Relaxed structures: Fm-3m Fe3Si(111) on Pnma NiSi(001)

5 cells of Fe3Si(111) on 4 of NiSi(001), with [1-21] along [010]; the film is strained by +3.1% and −3.1% in the plane and +0.0% along its normal. The learned potential PET-MAD placed the film on the substrate, for up to three pairs of terminations. DFT then relaxed up to 6 Å on each side of the interface, with the rest of the substrate held and the rest of the film rigid, and the same atoms of each slab alone.

The interface (60 Fe, 40 Ni and 60 Si atoms), relaxed in r2SCAN+rVV10:
160
Lattice="-6.657 0 0 -3.3285 -10.218 0 0 0 40.32" pbc="T T F"
Si -7.488 -9.282 7.252
Si -4.159 -9.282 7.252
Si -7.488 -4.173 7.252
Si -4.159 -4.173 7.252
Ni -9.154 -7.796 7.669
Ni -5.825 -7.796 7.669
Ni -5.825 -2.687 7.669
Ni -2.497 -2.687 7.669
Ni -5.824 -5.196 8.331
Ni -2.496 -5.196 8.331
Ni -5.824 -0.087 8.331
Ni -2.496 -0.087 8.331
Si -7.489 -6.755 8.807
Si -4.161 -6.755 8.807
Si -4.161 -1.646 8.807
Si -0.832 -1.646 8.807
Si -9.153 -8.606 9.824
Si -5.825 -8.606 9.824
Si -5.825 -3.497 9.824
Si -2.496 -3.497 9.824
Ni -7.49 -10.194 10.379
Ni -4.161 -10.194 10.379
Ni -7.489 -5.085 10.379
Ni -4.161 -5.085 10.379
Ni -7.489 -7.619 11.039
Ni -4.161 -7.619 11.039
Ni -4.161 -2.51 11.039
Ni -0.832 -2.51 11.039
Si -5.824 -6.025 11.636
Si -2.496 -6.025 11.636
Si -5.824 -0.916 11.636
Si -2.496 -0.916 11.636
Si -7.489 -9.304 12.551
Si -4.161 -9.304 12.551
Si -7.489 -4.195 12.551
Si -4.161 -4.195 12.551
Ni -9.153 -7.705 13.139
Ni -5.825 -7.705 13.139
Ni -5.825 -2.595 13.139
Ni -2.496 -2.595 13.139
Ni -5.825 -5.15 13.822
Ni -2.496 -5.15 13.822
Ni -5.825 -0.041 13.822
Ni -2.496 -0.041 13.822
Si -7.489 -6.749 14.41
Si -4.161 -6.749 14.41
Si -4.161 -1.64 14.41
Si -0.832 -1.64 14.41
Si -9.18 -8.609 15.287
Si -2.513 -3.49 15.312
Si -5.794 -8.535 15.371
Si -5.816 -3.504 15.415
Ni -7.455 -10.185 15.887
Ni -4.256 -10.186 15.972
Ni -7.511 -5.071 15.959
Ni -4.117 -5.113 16.032
Ni -7.582 -7.613 16.5
Ni -4.026 -7.6 16.607
Ni -4.094 -2.551 16.631
Ni -0.923 -2.49 16.591
Si -5.85 -0.956 17.096
Si -5.835 -6.212 17.253
Si -2.558 -0.867 17.431
Si -2.381 -6.088 17.487
Si -7.723 -9.316 17.986
Si -7.549 -4.106 18.15
Si -4.125 -9.239 18.22
Si -4.085 -4.303 18.233
Ni -5.827 -2.72 18.455
Ni -7.016 -7.352 18.875
Ni -2.646 -2.646 18.943
Ni -2.893 -7.572 19.129
Ni -6.007 -9.688 19.344
Ni -5.874 -5.14 19.344
Ni -5.869 -0.356 19.282
Ni -1.822 -5.278 19.745
Si -5.019 -7.207 20.158
Si -1.396 -1.099 20.207
Si -8.136 -8.935 20.42
Si -4.785 -2.945 20.356
Fe -7.146 -3.167 20.647
Fe -3.821 -5.105 20.834
Fe -3.901 -9.187 20.895
Fe -3.763 -0.915 20.989
Fe -7.212 -6.874 21.136
Fe -2.683 -3.028 21.63
Fe -2.858 -7.145 21.714
Fe -6.074 -0.993 21.725
Fe -6.112 -9.073 21.822
Fe -6.052 -4.954 21.834
Fe -1.727 -5.072 22.484
Fe -5.071 -7.058 22.605
Fe -4.936 -2.967 22.629
Fe -1.723 -0.965 22.571
Fe -8.387 -9.143 22.674
Si -7.227 -3.012 23.238
Si -3.99 -9.126 23.355
Si -3.957 -5.042 23.381
Si -7.334 -7.088 23.494
Si -3.966 -0.935 23.458
Fe -2.945 -7.096 24.189
Fe -6.226 -5.015 24.227
Fe -2.818 -3.014 24.172
Fe -6.254 -0.961 24.191
Fe -6.219 -9.114 24.254
Fe -1.843 -5.08 25.012
Fe -5.14 -2.983 25.03
Fe -1.851 -0.948 25.037
Fe -8.515 -9.127 25.052
Fe -5.187 -7.061 25.051
Fe -4.135 -9.123 25.821
Fe -4.11 -5.033 25.83
Fe -7.446 -3.006 25.779
Fe -7.455 -7.088 25.865
Fe -4.122 -0.951 25.852
Si -6.382 -9.126 26.653
Si -3.054 -7.082 26.653
Si -6.382 -5.038 26.653
Si -3.054 -2.995 26.653
Si -6.382 -0.951 26.653
Fe -8.601 -9.126 27.463
Fe -5.273 -7.082 27.463
Fe -1.944 -5.038 27.463
Fe -5.273 -2.995 27.463
Fe -1.944 -0.951 27.463
Fe -4.163 -9.126 28.273
Fe -7.492 -7.082 28.273
Fe -4.163 -5.038 28.273
Fe -7.492 -2.995 28.273
Fe -4.163 -0.951 28.273
Fe -6.382 -9.126 29.082
Fe -3.054 -7.082 29.082
Fe -6.382 -5.038 29.082
Fe -3.054 -2.995 29.082
Fe -6.382 -0.951 29.082
Si -8.601 -9.126 29.892
Si -5.273 -7.082 29.892
Si -1.944 -5.038 29.892
Si -5.273 -2.995 29.892
Si -1.944 -0.951 29.892
Fe -4.163 -9.126 30.701
Fe -7.492 -7.082 30.701
Fe -4.163 -5.038 30.701
Fe -7.492 -2.995 30.701
Fe -4.163 -0.951 30.701
Fe -6.382 -9.126 31.511
Fe -3.054 -7.082 31.511
Fe -6.382 -5.038 31.511
Fe -3.054 -2.995 31.511
Fe -6.382 -0.951 31.511
Fe -8.601 -9.126 32.321
Fe -5.273 -7.082 32.321
Fe -1.944 -5.038 32.321
Fe -5.273 -2.995 32.321
Fe -1.944 -0.951 32.321
Si -4.163 -9.126 33.13
Si -7.492 -7.082 33.13
Si -4.163 -5.038 33.13
Si -7.492 -2.995 33.13
Si -4.163 -0.951 33.13

The strained slab of Fm-3m Fe3Si(111) alone (60 Fe and 20 Si atoms), relaxed in r2SCAN+rVV10:
80
Lattice="-6.657 0 0 -3.3285 -10.218 0 0 0 25.6" pbc="T T F"
Fe -3.513 -9.109 6.712
Fe -6.841 -7.066 6.712
Fe -3.513 -5.022 6.712
Fe -6.841 -2.978 6.712
Fe -3.513 -0.935 6.712
Fe -5.798 -9.11 7.605
Fe -2.47 -7.067 7.605
Fe -5.798 -5.023 7.605
Fe -2.47 -2.979 7.605
Fe -5.798 -0.936 7.605
Fe -8.079 -9.111 8.19
Fe -4.751 -7.067 8.19
Fe -8.079 -5.024 8.19
Fe -4.751 -2.98 8.19
Fe -1.422 -0.936 8.19
Si -3.663 -9.11 9.177
Si -6.991 -7.066 9.177
Si -3.663 -5.023 9.177
Si -6.991 -2.979 9.177
Si -3.663 -0.936 9.177
Fe -5.915 -9.111 9.968
Fe -2.586 -7.067 9.968
Fe -5.915 -5.023 9.968
Fe -2.586 -2.98 9.968
Fe -5.915 -0.936 9.968
Fe -8.183 -9.11 10.759
Fe -4.854 -7.067 10.759
Fe -8.183 -5.023 10.759
Fe -4.854 -2.98 10.759
Fe -1.526 -0.936 10.759
Fe -3.792 -9.11 11.585
Fe -7.12 -7.067 11.585
Fe -3.792 -5.023 11.585
Fe -7.12 -2.979 11.585
Fe -3.792 -0.936 11.585
Si -6.065 -9.109 12.395
Si -2.736 -7.065 12.395
Si -6.065 -5.022 12.395
Si -2.736 -2.978 12.395
Si -6.064 -0.935 12.395
Fe -8.284 -9.109 13.205
Fe -4.955 -7.065 13.205
Fe -8.284 -5.022 13.205
Fe -4.955 -2.978 13.205
Fe -1.627 -0.935 13.205
Fe -3.845 -9.109 14.015
Fe -7.174 -7.065 14.015
Fe -3.846 -5.022 14.015
Fe -7.174 -2.978 14.015
Fe -3.846 -0.935 14.015
Fe -6.065 -9.109 14.824
Fe -2.736 -7.065 14.824
Fe -6.065 -5.022 14.824
Fe -2.736 -2.978 14.824
Fe -6.064 -0.935 14.824
Si -8.284 -9.109 15.634
Si -4.955 -7.065 15.634
Si -8.284 -5.022 15.634
Si -4.955 -2.978 15.634
Si -1.627 -0.935 15.634
Fe -3.845 -9.109 16.443
Fe -7.174 -7.065 16.443
Fe -3.846 -5.022 16.443
Fe -7.174 -2.978 16.443
Fe -3.846 -0.935 16.443
Fe -6.065 -9.109 17.253
Fe -2.736 -7.065 17.253
Fe -6.065 -5.022 17.253
Fe -2.736 -2.978 17.253
Fe -6.064 -0.935 17.253
Fe -8.284 -9.109 18.063
Fe -4.955 -7.065 18.063
Fe -8.284 -5.022 18.063
Fe -4.955 -2.978 18.063
Fe -1.627 -0.935 18.063
Si -3.845 -9.109 18.872
Si -7.174 -7.065 18.872
Si -3.846 -5.022 18.872
Si -7.174 -2.978 18.872
Si -3.846 -0.935 18.872

The interface (60 Fe, 40 Ni and 60 Si atoms), relaxed in r2SCAN+rVV10:
160
Lattice="-6.657 0 0 -3.3285 -10.218 0 0 0 40.32" pbc="T T F"
Si -7.488 -9.282 7.023
Si -4.159 -9.282 7.023
Si -7.488 -4.173 7.023
Si -4.159 -4.173 7.023
Ni -9.154 -7.796 7.44
Ni -5.825 -7.796 7.44
Ni -5.825 -2.687 7.44
Ni -2.497 -2.687 7.44
Ni -5.824 -5.196 8.102
Ni -2.496 -5.196 8.102
Ni -5.824 -0.087 8.102
Ni -2.496 -0.087 8.102
Si -7.489 -6.755 8.578
Si -4.161 -6.755 8.578
Si -4.161 -1.646 8.578
Si -0.832 -1.646 8.578
Si -9.153 -8.606 9.595
Si -5.825 -8.606 9.595
Si -5.825 -3.497 9.595
Si -2.496 -3.497 9.595
Ni -7.49 -10.194 10.15
Ni -4.161 -10.194 10.15
Ni -7.489 -5.085 10.15
Ni -4.161 -5.085 10.15
Ni -7.489 -7.619 10.81
Ni -4.161 -7.619 10.81
Ni -4.161 -2.51 10.81
Ni -0.832 -2.51 10.81
Si -5.824 -6.025 11.407
Si -2.496 -6.025 11.407
Si -5.824 -0.916 11.407
Si -2.496 -0.916 11.407
Si -7.489 -9.304 12.322
Si -4.161 -9.304 12.322
Si -7.489 -4.195 12.322
Si -4.161 -4.195 12.322
Ni -9.153 -7.705 12.911
Ni -5.825 -7.705 12.911
Ni -5.825 -2.595 12.911
Ni -2.496 -2.595 12.911
Ni -5.825 -5.15 13.593
Ni -2.496 -5.15 13.593
Ni -5.825 -0.041 13.593
Ni -2.496 -0.041 13.593
Si -7.489 -6.749 14.181
Si -4.161 -6.749 14.181
Si -4.161 -1.64 14.181
Si -0.832 -1.64 14.181
Si -9.155 -8.595 15.107
Si -5.823 -8.57 15.111
Si -5.808 -3.488 15.14
Si -2.515 -3.462 15.091
Ni -7.539 -5.071 15.646
Ni -7.46 -10.182 15.682
Ni -4.188 -10.181 15.735
Ni -4.106 -5.086 15.746
Ni -0.857 -2.486 16.332
Ni -7.508 -7.607 16.363
Ni -4.136 -7.641 16.371
Ni -4.136 -2.55 16.411
Si -5.824 -6.065 16.884
Si -5.805 -0.94 16.936
Si -2.521 -0.914 17.038
Si -2.486 -6.047 17.072
Si -7.517 -4.195 17.769
Si -7.452 -9.185 17.887
Si -4.15 -9.341 17.979
Si -4.082 -4.104 18.146
Ni -5.704 -7.696 18.484
Ni -5.993 -2.589 18.472
Ni -2.322 -2.59 18.547
Ni -2.573 -7.722 18.582
Ni -5.942 -5.16 18.936
Ni -5.612 -0.091 19.051
Ni -2.745 -0.096 19.234
Ni -2.188 -5.206 19.263
Si -4.184 -6.365 19.669
Si -0.823 -1.237 19.738
Si -4.216 -1.932 19.766
Si -7.102 -6.739 20.093
Fe -4.213 -8.871 20.455
Fe -2.229 -2.908 21.03
Fe -2.489 -7.049 21.127
Fe -5.541 -4.642 21.18
Fe -5.636 -0.651 21.343
Fe -7.557 -8.849 21.555
Fe -7.844 -4.932 21.773
Fe -4.774 -6.919 21.906
Fe -1.345 -0.665 21.912
Fe -4.476 -2.685 21.979
Si -6.771 -2.785 22.633
Si -3.336 -8.905 22.705
Si -3.438 -4.814 22.657
Si -6.888 -6.851 22.886
Si -3.532 -0.707 22.852
Fe -5.661 -8.898 23.355
Fe -2.449 -6.844 23.494
Fe -5.685 -4.816 23.503
Fe -2.346 -2.772 23.451
Fe -5.768 -0.759 23.614
Fe -7.945 -8.883 24.274
Fe -7.968 -4.841 24.319
Fe -4.676 -6.858 24.369
Fe -4.628 -2.762 24.386
Fe -1.357 -0.732 24.376
Fe -3.561 -8.906 25.12
Fe -3.568 -4.799 25.132
Fe -6.912 -2.796 25.123
Fe -6.917 -6.877 25.208
Fe -3.607 -0.691 25.196
Si -5.818 -8.899 25.946
Si -2.516 -6.843 25.939
Si -2.502 -2.74 25.936
Si -5.829 -4.828 25.955
Si -5.855 -0.748 25.993
Fe -8.097 -8.898 26.78
Fe -4.769 -6.854 26.78
Fe -8.097 -4.811 26.78
Fe -4.769 -2.767 26.78
Fe -1.44 -0.724 26.78
Fe -3.659 -8.898 27.589
Fe -6.988 -6.854 27.589
Fe -3.659 -4.811 27.589
Fe -6.988 -2.767 27.589
Fe -3.659 -0.724 27.589
Fe -5.878 -8.898 28.399
Fe -2.55 -6.854 28.399
Fe -5.878 -4.811 28.399
Fe -2.55 -2.767 28.399
Fe -5.878 -0.724 28.399
Si -8.097 -8.898 29.209
Si -4.769 -6.854 29.209
Si -8.097 -4.811 29.209
Si -4.769 -2.767 29.209
Si -1.44 -0.724 29.209
Fe -3.659 -8.898 30.018
Fe -6.988 -6.854 30.018
Fe -3.659 -4.811 30.018
Fe -6.988 -2.767 30.018
Fe -3.659 -0.724 30.018
Fe -5.878 -8.898 30.828
Fe -2.55 -6.854 30.828
Fe -5.878 -4.811 30.828
Fe -2.55 -2.767 30.828
Fe -5.878 -0.724 30.828
Fe -8.097 -8.898 31.637
Fe -4.769 -6.854 31.637
Fe -8.097 -4.811 31.637
Fe -4.769 -2.767 31.637
Fe -1.44 -0.724 31.637
Si -3.659 -8.898 32.447
Si -6.988 -6.854 32.447
Si -3.659 -4.811 32.447
Si -6.988 -2.767 32.447
Si -3.659 -0.724 32.447
Fe -5.878 -8.898 33.257
Fe -2.55 -6.854 33.257
Fe -5.878 -4.811 33.257
Fe -2.55 -2.767 33.257
Fe -5.878 -0.724 33.257

The strained slab of Fm-3m Fe3Si(111) alone (60 Fe and 20 Si atoms), relaxed in r2SCAN+rVV10:
80
Lattice="-6.657 0 0 -3.3285 -10.218 0 0 0 25.6" pbc="T T F"
Fe -5.567 -8.791 6.815
Fe -2.239 -6.748 6.815
Fe -5.567 -4.704 6.815
Fe -2.239 -2.661 6.815
Fe -5.567 -0.617 6.815
Fe -7.831 -8.792 7.599
Fe -4.502 -6.748 7.599
Fe -7.831 -4.705 7.599
Fe -4.502 -2.661 7.599
Fe -1.174 -0.617 7.599
Si -3.408 -8.791 8.298
Si -6.737 -6.748 8.298
Si -3.408 -4.704 8.298
Si -6.737 -2.66 8.298
Si -3.408 -0.617 8.298
Fe -5.637 -8.791 9.123
Fe -2.309 -6.747 9.123
Fe -5.637 -4.704 9.123
Fe -2.309 -2.66 9.123
Fe -5.637 -0.616 9.123
Fe -7.888 -8.791 9.992
Fe -4.559 -6.747 9.992
Fe -7.888 -4.704 9.992
Fe -4.559 -2.66 9.992
Fe -1.231 -0.617 9.992
Fe -3.479 -8.79 10.765
Fe -6.807 -6.747 10.765
Fe -3.479 -4.703 10.765
Fe -6.807 -2.659 10.765
Fe -3.479 -0.616 10.765
Si -5.707 -8.789 11.553
Si -2.378 -6.745 11.553
Si -5.707 -4.702 11.553
Si -2.378 -2.658 11.553
Si -5.707 -0.615 11.553
Fe -7.934 -8.79 12.395
Fe -4.606 -6.746 12.395
Fe -7.934 -4.702 12.395
Fe -4.606 -2.659 12.395
Fe -1.277 -0.615 12.395
Fe -3.496 -8.79 13.205
Fe -6.825 -6.746 13.205
Fe -3.496 -4.702 13.205
Fe -6.825 -2.659 13.205
Fe -3.496 -0.615 13.205
Fe -5.715 -8.79 14.015
Fe -2.387 -6.746 14.015
Fe -5.715 -4.702 14.015
Fe -2.387 -2.659 14.015
Fe -5.715 -0.615 14.015
Si -7.934 -8.79 14.824
Si -4.606 -6.746 14.824
Si -7.934 -4.702 14.824
Si -4.606 -2.659 14.824
Si -1.277 -0.615 14.824
Fe -3.496 -8.79 15.634
Fe -6.825 -6.746 15.634
Fe -3.496 -4.702 15.634
Fe -6.825 -2.659 15.634
Fe -3.496 -0.615 15.634
Fe -5.715 -8.79 16.443
Fe -2.387 -6.746 16.443
Fe -5.715 -4.702 16.443
Fe -2.387 -2.659 16.443
Fe -5.715 -0.615 16.443
Fe -7.934 -8.79 17.253
Fe -4.606 -6.746 17.253
Fe -7.934 -4.702 17.253
Fe -4.606 -2.659 17.253
Fe -1.277 -0.615 17.253
Si -3.496 -8.79 18.063
Si -6.825 -6.746 18.063
Si -3.496 -4.702 18.063
Si -6.825 -2.659 18.063
Si -3.496 -0.615 18.063
Fe -5.715 -8.79 18.872
Fe -2.387 -6.746 18.872
Fe -5.715 -4.702 18.872
Fe -2.387 -2.659 18.872
Fe -5.715 -0.615 18.872
